Relaxed structures from a DFT study of a free-standing (100) film of 8 cation layers cut from anatase (I41/amd) TiO2; in-plane lattice relaxed, with areas as cut, bare

They can include metastable forms, forms that only their symmetry keeps from distorting, and reference structures, such as a clean host or a free molecule. Many lattices were held, and may come from another functional. Learned potentials proposed many of the starting structures, and made any amorphous part.

A film (32 O and 16 Ti atoms), relaxed in r2SCAN+rVV10 with the lattice free:
48
Lattice="3.7407 -0.0002 0 -0.0005 9.4908 0 0 0 27.7" pbc="T T F"
O 1.87 0.36 6.99
O 0 2.013 6.989
O 1.87 4.22 7.198
O 0 7.644 7.199
Ti 1.87 2.416 7.338
Ti -0.001 9.447 7.338
Ti 1.87 4.73 8.971
Ti 0 7.134 8.972
O 1.87 2.665 9.113
O 0 5.145 9.052
O 1.87 6.719 9.053
O 0 9.199 9.113
O 1.871 0.387 11.037
O 0 1.987 11.037
O 1.87 4.316 10.974
O 0 7.549 10.974
Ti 1.87 2.382 11.083
Ti 0 9.483 11.083
Ti 1.87 4.732 12.832
Ti 0 7.134 12.832
O 1.871 2.762 12.924
O 0 5.142 12.868
O 1.87 6.723 12.869
O 0 9.104 12.924
O 1.871 0.397 14.831
O 0.001 1.978 14.831
O 1.871 4.358 14.775
O 0 7.508 14.775
Ti 1.871 2.389 14.867
Ti 0 9.477 14.867
Ti 1.871 4.738 16.617
Ti 0 7.128 16.617
O 1.871 2.804 16.725
O 0 5.133 16.662
O 1.871 6.733 16.663
O 0 9.062 16.726
O 1.871 0.4 18.647
O 0.001 1.974 18.646
O 1.871 4.454 18.586
O 0 7.411 18.587
Ti 1.871 2.389 18.728
Ti 0 9.476 18.728
Ti 1.871 4.703 20.361
Ti 0 7.163 20.362
O 1.871 2.899 20.501
O 0.001 8.966 20.501
O 0 5.107 20.709
O 1.871 6.759 20.711
